Relaxed structures from a DFT study of CHCHCCH adsorbed on Si-terminated IrSi(011) (axes b < a < c)

They can include metastable forms and reference structures, such as a clean host or a free molecule. Learned potentials proposed many of the starting structures, and made any amorphous part.

A slab (C4H3Ir48Si48), relaxed in rev-vdW-DF2 with the first 48 atoms held:
103
Lattice="13.176 0 0 -5.5698 11.9409 0 0 0 25" pbc="T T F"
Si 6.923 2.416 6
Si -0.296 2.818 6
Si 2.237 5.401 6
Si 8.194 5.803 6
Si -2.449 8.386 6
Si 3.507 8.788 6
Si 6.04 11.371 6
Si -1.179 11.774 6
Ir 0.398 0.6 6.788
Ir 4.62 2.107 6.788
Ir 8.888 3.585 6.788
Ir -0.066 5.092 6.788
Ir 4.201 6.571 6.788
Ir 8.423 8.078 6.788
Ir -0.485 9.556 6.788
Ir 3.737 11.063 6.788
Ir 6.696 0.194 7.05
Ir 10.963 1.672 7.05
Ir 2.009 3.179 7.05
Ir 6.277 4.657 7.05
Ir -2.677 6.164 7.05
Ir 1.59 7.643 7.05
Ir 5.812 9.15 7.05
Ir -3.096 10.628 7.05
Si 2.703 0.961 7.837
Si 8.66 1.364 7.837
Si 11.193 3.947 7.837
Si 3.973 4.349 7.837
Si 6.506 6.932 7.837
Si -0.713 7.334 7.837
Si 1.82 9.917 7.837
Si 7.777 10.319 7.837
Si 12.434 0.724 8.916
Si 5.215 1.126 8.916
Si 7.747 3.709 8.916
Si 0.528 4.111 8.916
Si 3.061 6.694 8.916
Si 9.018 7.096 8.916
Si -1.625 9.68 8.916
Si 4.331 10.082 8.916
Ir 10.131 0.415 9.704
Ir 1.222 1.894 9.704
Ir 5.444 3.401 9.704
Ir 9.712 4.879 9.704
Ir 0.758 6.386 9.704
Ir 5.025 7.864 9.704
Ir -3.929 9.371 9.704
Ir 0.339 10.849 9.704
Ir 7.519 1.487 9.943
Ir -1.375 2.973 9.916
Ir 2.836 4.503 9.908
Ir 7.109 5.955 9.907
Ir -1.851 7.468 9.913
Ir 2.425 8.934 9.907
Ir 6.638 10.458 9.911
Ir 3.339 0.032 9.982
Si 3.497 2.326 10.711
Si 9.515 2.644 10.73
Si -1.166 5.252 10.742
Si 7.307 8.236 10.726
Si 0.151 8.602 10.734
Si 2.625 11.213 10.717
Si -4.56 11.61 10.722
Si 4.819 5.635 10.756
Si 6.107 2.496 11.821
Si 0.095 2.115 11.883
Si 8.584 5.096 11.88
Si 1.454 5.443 11.905
Si 3.864 8.065 11.901
Si -3.267 8.407 11.879
Si -0.73 10.971 11.862
Si 5.203 11.42 11.881
Ir 5.914 9.204 12.543
Ir -3.133 10.724 12.53
Ir 10.956 1.81 12.585
Ir 2.184 3.204 12.575
Ir 6.282 4.794 12.58
Ir -2.536 6.21 12.58
Ir 1.574 7.792 12.596
Ir 4.106 1.163 12.713
Ir -1.031 8.79 12.74
Ir 6.725 0.368 12.761
Ir 8.359 2.853 12.763
Ir -0.495 4.294 12.794
Ir 3.682 5.799 12.818
Ir 7.96 7.274 12.781
Ir 3.219 10.288 12.773
Ir 7.451 11.796 12.766
Si 9.064 0.604 13.404
Si 1.805 1.004 13.425
Si 10.327 4.002 13.408
Si -0.282 6.577 13.433
Si 5.636 6.988 13.417
Si 8.178 9.554 13.393
Si 4.468 3.529 13.548
Si 0.949 9.96 13.655
C 5.646 0.844 14.476
C 4.799 1.995 14.643
C 0.41 10.469 15.358
H 4.114 1.92 15.503
C 0.003 11.759 15.515
H 0.275 9.763 16.183
H 5.116 0.136 16.464

A slab (C4H3Ir48Si48), relaxed in rev-vdW-DF2 with the first 48 atoms held:
103
Lattice="13.176 0 0 -5.5698 11.9409 0 0 0 25" pbc="T T F"
Si 6.923 2.416 6
Si -0.296 2.818 6
Si 2.237 5.401 6
Si 8.194 5.803 6
Si -2.449 8.386 6
Si 3.507 8.788 6
Si 6.04 11.371 6
Si -1.179 11.774 6
Ir 0.398 0.6 6.788
Ir 4.62 2.107 6.788
Ir 8.888 3.585 6.788
Ir -0.066 5.092 6.788
Ir 4.201 6.571 6.788
Ir 8.423 8.078 6.788
Ir -0.485 9.556 6.788
Ir 3.737 11.063 6.788
Ir 6.696 0.194 7.05
Ir 10.963 1.672 7.05
Ir 2.009 3.179 7.05
Ir 6.277 4.657 7.05
Ir -2.677 6.164 7.05
Ir 1.59 7.643 7.05
Ir 5.812 9.15 7.05
Ir -3.096 10.628 7.05
Si 2.703 0.961 7.837
Si 8.66 1.364 7.837
Si 11.193 3.947 7.837
Si 3.973 4.349 7.837
Si 6.506 6.932 7.837
Si -0.713 7.334 7.837
Si 1.82 9.917 7.837
Si 7.777 10.319 7.837
Si 12.434 0.724 8.916
Si 5.215 1.126 8.916
Si 7.747 3.709 8.916
Si 0.528 4.111 8.916
Si 3.061 6.694 8.916
Si 9.018 7.096 8.916
Si -1.625 9.68 8.916
Si 4.331 10.082 8.916
Ir 10.131 0.415 9.704
Ir 1.222 1.894 9.704
Ir 5.444 3.401 9.704
Ir 9.712 4.879 9.704
Ir 0.758 6.386 9.704
Ir 5.025 7.864 9.704
Ir -3.929 9.371 9.704
Ir 0.339 10.849 9.704
Ir 7.513 1.483 9.903
Ir 11.786 2.969 9.902
Ir 2.834 4.502 9.9
Ir 7.109 5.952 9.91
Ir -1.849 7.471 9.918
Ir 2.427 8.943 9.918
Ir 6.642 10.447 9.907
Ir 3.329 0.028 9.985
Si 3.501 2.317 10.7
Si -1.174 5.245 10.717
Si 4.821 5.634 10.736
Si 7.319 8.228 10.723
Si 0.138 8.601 10.737
Si 2.649 11.22 10.725
Si -4.559 11.598 10.728
Si 9.453 2.648 10.787
Si 6.095 2.467 11.796
Si 5.24 11.388 11.826
Si 0.074 2.082 11.851
Si 8.562 5.023 11.895
Si 1.428 5.438 11.876
Si 3.887 8.054 11.88
Si -3.255 8.404 11.886
Si -0.812 10.988 11.853
Ir 10.938 1.801 12.517
Ir 2.143 3.203 12.517
Ir 6.766 0.259 12.588
Ir 6.263 4.768 12.579
Ir -2.566 6.168 12.555
Ir 1.586 7.77 12.592
Ir 5.938 9.184 12.557
Ir -3.134 10.731 12.574
Ir 4.135 1.197 12.733
Ir -0.517 4.268 12.762
Ir 3.661 5.812 12.788
Ir 7.968 7.243 12.765
Ir -1.013 8.794 12.799
Ir 3.293 10.271 12.778
Ir 7.453 11.787 12.774
Ir 8.3 2.782 12.991
Si 1.801 1.021 13.426
Si 10.346 3.954 13.445
Si -0.301 6.542 13.403
Si 5.642 6.965 13.411
Si 8.184 9.527 13.402
Si 0.985 9.954 13.424
Si 4.36 3.593 13.459
Si 9.348 0.464 13.626
C 7.009 1.343 14.383
C 4.616 2.03 14.628
C 8.353 1.429 14.829
C 5.925 1.866 15.118
H 3.82 2.1 15.383
H 8.644 1.947 15.75
H 6.13 2.163 16.158

A slab (C4H3Ir48Si48), relaxed in rev-vdW-DF2 with the first 48 atoms held:
103
Lattice="13.176 0 0 -5.5698 11.9409 0 0 0 25" pbc="T T F"
Si 6.923 2.416 6
Si -0.296 2.818 6
Si 2.237 5.401 6
Si 8.194 5.803 6
Si -2.449 8.386 6
Si 3.507 8.788 6
Si 6.04 11.371 6
Si -1.179 11.774 6
Ir 0.398 0.6 6.788
Ir 4.62 2.107 6.788
Ir 8.888 3.585 6.788
Ir -0.066 5.092 6.788
Ir 4.201 6.571 6.788
Ir 8.423 8.078 6.788
Ir -0.485 9.556 6.788
Ir 3.737 11.063 6.788
Ir 6.696 0.194 7.05
Ir 10.963 1.672 7.05
Ir 2.009 3.179 7.05
Ir 6.277 4.657 7.05
Ir -2.677 6.164 7.05
Ir 1.59 7.643 7.05
Ir 5.812 9.15 7.05
Ir -3.096 10.628 7.05
Si 2.703 0.961 7.837
Si 8.66 1.364 7.837
Si 11.193 3.947 7.837
Si 3.973 4.349 7.837
Si 6.506 6.932 7.837
Si -0.713 7.334 7.837
Si 1.82 9.917 7.837
Si 7.777 10.319 7.837
Si 12.434 0.724 8.916
Si 5.215 1.126 8.916
Si 7.747 3.709 8.916
Si 0.528 4.111 8.916
Si 3.061 6.694 8.916
Si 9.018 7.096 8.916
Si -1.625 9.68 8.916
Si 4.331 10.082 8.916
Ir 10.131 0.415 9.704
Ir 1.222 1.894 9.704
Ir 5.444 3.401 9.704
Ir 9.712 4.879 9.704
Ir 0.758 6.386 9.704
Ir 5.025 7.864 9.704
Ir -3.929 9.371 9.704
Ir 0.339 10.849 9.704
Ir 7.53 1.507 9.917
Ir -1.374 2.979 9.917
Ir 2.844 4.494 9.917
Ir 7.106 5.952 9.906
Ir -1.841 7.488 9.912
Ir 2.432 8.955 9.923
Ir -2.254 11.931 9.909
Ir 6.645 10.467 9.964
Si 3.514 2.276 10.75
Si 9.512 2.653 10.75
Si -1.17 5.265 10.737
Si 7.322 8.256 10.704
Si 4.827 5.632 10.756
Si 0.138 8.618 10.756
Si 2.653 11.212 10.76
Si -4.516 11.597 10.755
Si 0.134 2.166 11.891
Si 6.149 2.507 11.887
Si 8.59 5.136 11.879
Si 1.456 5.494 11.879
Si 3.922 8.126 11.863
Si -3.278 8.514 11.921
Si -0.763 11.098 11.888
Si 5.267 11.515 11.855
Ir 6.908 0.253 12.553
Ir 10.995 1.873 12.618
Ir 2.184 3.287 12.613
Ir 6.286 4.846 12.627
Ir -2.527 6.284 12.557
Ir 1.619 7.829 12.602
Ir 5.966 9.333 12.631
Ir -3.063 10.82 12.624
Ir 7.96 7.306 12.696
Ir 4.224 1.343 12.796
Ir 8.382 2.9 12.809
Ir -0.487 4.347 12.804
Ir 3.687 5.892 12.788
Ir -1.001 8.859 12.819
Ir 7.505 11.851 12.773
Ir 3.355 10.289 13.093
Si 9.106 0.698 13.431
Si 1.87 1.062 13.421
Si 4.426 3.632 13.42
Si 10.357 4.081 13.412
Si -0.273 6.626 13.411
Si 0.988 10.002 13.439
Si 5.647 7.032 13.546
Si 8.227 9.607 13.603
C 4.739 9.668 14.489
C 5.578 8.547 14.693
H 4.971 10.498 15.176
C 7.908 9.141 15.393
C 6.671 8.688 15.695
H 8.671 9.206 16.174
H 6.406 8.387 16.717

A slab (C4H3Ir48Si48), relaxed in rev-vdW-DF2 with the first 48 atoms held:
103
Lattice="13.176 0 0 -5.5698 11.9409 0 0 0 25" pbc="T T F"
Si 6.923 2.416 6
Si -0.296 2.818 6
Si 2.237 5.401 6
Si 8.194 5.803 6
Si -2.449 8.386 6
Si 3.507 8.788 6
Si 6.04 11.371 6
Si -1.179 11.774 6
Ir 0.398 0.6 6.788
Ir 4.62 2.107 6.788
Ir 8.888 3.585 6.788
Ir -0.066 5.092 6.788
Ir 4.201 6.571 6.788
Ir 8.423 8.078 6.788
Ir -0.485 9.556 6.788
Ir 3.737 11.063 6.788
Ir 6.696 0.194 7.05
Ir 10.963 1.672 7.05
Ir 2.009 3.179 7.05
Ir 6.277 4.657 7.05
Ir -2.677 6.164 7.05
Ir 1.59 7.643 7.05
Ir 5.812 9.15 7.05
Ir -3.096 10.628 7.05
Si 2.703 0.961 7.837
Si 8.66 1.364 7.837
Si 11.193 3.947 7.837
Si 3.973 4.349 7.837
Si 6.506 6.932 7.837
Si -0.713 7.334 7.837
Si 1.82 9.917 7.837
Si 7.777 10.319 7.837
Si 12.434 0.724 8.916
Si 5.215 1.126 8.916
Si 7.747 3.709 8.916
Si 0.528 4.111 8.916
Si 3.061 6.694 8.916
Si 9.018 7.096 8.916
Si -1.625 9.68 8.916
Si 4.331 10.082 8.916
Ir 10.131 0.415 9.704
Ir 1.222 1.894 9.704
Ir 5.444 3.401 9.704
Ir 9.712 4.879 9.704
Ir 0.758 6.386 9.704
Ir 5.025 7.864 9.704
Ir -3.929 9.371 9.704
Ir 0.339 10.849 9.704
Ir 7.523 1.503 9.909
Ir -1.382 2.966 9.917
Ir 2.833 4.479 9.905
Ir 7.115 5.953 9.912
Ir -1.853 7.469 9.906
Ir 2.429 8.945 9.912
Ir 6.638 10.46 9.929
Ir -2.267 11.92 9.903
Si 3.518 2.255 10.727
Si -1.178 5.249 10.723
Si 4.825 5.633 10.718
Si 7.327 8.238 10.703
Si 0.125 8.621 10.72
Si 2.63 11.228 10.72
Si 9.507 2.643 10.75
Si -4.556 11.602 10.754
Si 0.062 2.056 11.885
Si 6.118 2.472 11.883
Si 8.563 5.097 11.882
Si 1.407 5.428 11.865
Si 3.912 8.037 11.897
Si -3.265 8.439 11.864
Si -0.796 11.069 11.868
Si 5.244 11.452 11.859
Ir 2.122 3.199 12.537
Ir -2.556 6.227 12.549
Ir 1.579 7.783 12.541
Ir 6.828 0.253 12.561
Ir 10.943 1.83 12.635
Ir 6.252 4.817 12.566
Ir 5.881 9.192 12.588
Ir -3.096 10.761 12.571
Ir 3.631 5.799 12.718
Ir 7.951 7.311 12.743
Ir 4.182 1.315 12.791
Ir 8.344 2.86 12.796
Ir -0.519 4.293 12.776
Ir -1.02 8.817 12.777
Ir 3.288 10.27 12.765
Ir 7.466 11.773 12.874
Si 9.07 0.603 13.411
Si 1.855 1.003 13.424
Si 4.382 3.601 13.408
Si 10.321 4.028 13.417
Si -0.299 6.575 13.394
Si 0.961 9.973 13.391
Si 5.612 6.945 13.598
Si 8.302 9.53 13.582
C 6.102 9.61 14.568
C 7.053 10.615 14.703
C 5.365 7.449 15.377
C 5.611 8.759 15.632
H 7.333 11.049 15.671
H 5.099 6.761 16.184
H 5.577 9.179 16.646

A slab (C4H3Ir48Si48), relaxed in rev-vdW-DF2 with the first 48 atoms held:
103
Lattice="13.176 0 0 -5.5698 11.9409 0 0 0 25" pbc="T T F"
Si 6.923 2.416 6
Si -0.296 2.818 6
Si 2.237 5.401 6
Si 8.194 5.803 6
Si -2.449 8.386 6
Si 3.507 8.788 6
Si 6.04 11.371 6
Si -1.179 11.774 6
Ir 0.398 0.6 6.788
Ir 4.62 2.107 6.788
Ir 8.888 3.585 6.788
Ir -0.066 5.092 6.788
Ir 4.201 6.571 6.788
Ir 8.423 8.078 6.788
Ir -0.485 9.556 6.788
Ir 3.737 11.063 6.788
Ir 6.696 0.194 7.05
Ir 10.963 1.672 7.05
Ir 2.009 3.179 7.05
Ir 6.277 4.657 7.05
Ir -2.677 6.164 7.05
Ir 1.59 7.643 7.05
Ir 5.812 9.15 7.05
Ir -3.096 10.628 7.05
Si 2.703 0.961 7.837
Si 8.66 1.364 7.837
Si 11.193 3.947 7.837
Si 3.973 4.349 7.837
Si 6.506 6.932 7.837
Si -0.713 7.334 7.837
Si 1.82 9.917 7.837
Si 7.777 10.319 7.837
Si 12.434 0.724 8.916
Si 5.215 1.126 8.916
Si 7.747 3.709 8.916
Si 0.528 4.111 8.916
Si 3.061 6.694 8.916
Si 9.018 7.096 8.916
Si -1.625 9.68 8.916
Si 4.331 10.082 8.916
Ir 10.131 0.415 9.704
Ir 1.222 1.894 9.704
Ir 5.444 3.401 9.704
Ir 9.712 4.879 9.704
Ir 0.758 6.386 9.704
Ir 5.025 7.864 9.704
Ir -3.929 9.371 9.704
Ir 0.339 10.849 9.704
Ir -1.366 2.978 9.912
Ir 2.832 4.485 9.907
Ir 7.095 5.948 9.938
Ir -1.853 7.47 9.91
Ir 2.428 8.943 9.91
Ir 6.635 10.461 9.903
Ir -2.265 11.928 9.92
Ir 7.558 1.543 9.98
Si 3.49 2.272 10.723
Si 9.572 2.643 10.738
Si 4.792 5.653 10.729
Si 7.3 8.25 10.722
Si 0.134 8.612 10.73
Si 2.642 11.219 10.72
Si -4.564 11.608 10.739
Si -1.174 5.258 10.755
Si 6.044 2.443 11.838
Si 8.609 5.08 11.779
Si 0.045 2.123 11.904
Si 1.418 5.439 11.895
Si 3.935 8.05 11.918
Si -3.261 8.445 11.88
Si -0.821 11.051 11.885
Si 5.231 11.451 11.886
Ir 6.802 0.207 12.532
Ir 10.913 1.859 12.642
Ir 2.119 3.233 12.563
Ir -2.565 6.232 12.574
Ir 1.604 7.771 12.561
Ir 5.953 9.207 12.558
Ir -3.119 10.768 12.59
Ir 8.239 2.754 12.718
Ir 6.382 4.757 12.722
Ir 7.976 7.257 12.735
Ir 4.153 1.314 12.782
Ir -0.546 4.315 12.82
Ir 3.706 5.817 12.793
Ir -1.02 8.8 12.782
Ir 3.304 10.257 12.77
Ir 7.456 11.806 12.787
Si 9.069 0.585 13.448
Si 1.811 1.026 13.41
Si 4.357 3.595 13.409
Si -0.299 6.581 13.417
Si 8.177 9.535 13.417
Si 0.96 9.963 13.392
Si 10.232 4.053 13.537
Si 5.652 7.02 13.633
C 8.528 3.895 14.527
C 7.428 4.81 14.469
C 6.087 6.64 15.428
H 8.677 3.371 15.485
C 6.948 5.591 15.591
H 5.765 7.219 16.298
H 7.352 5.343 16.582
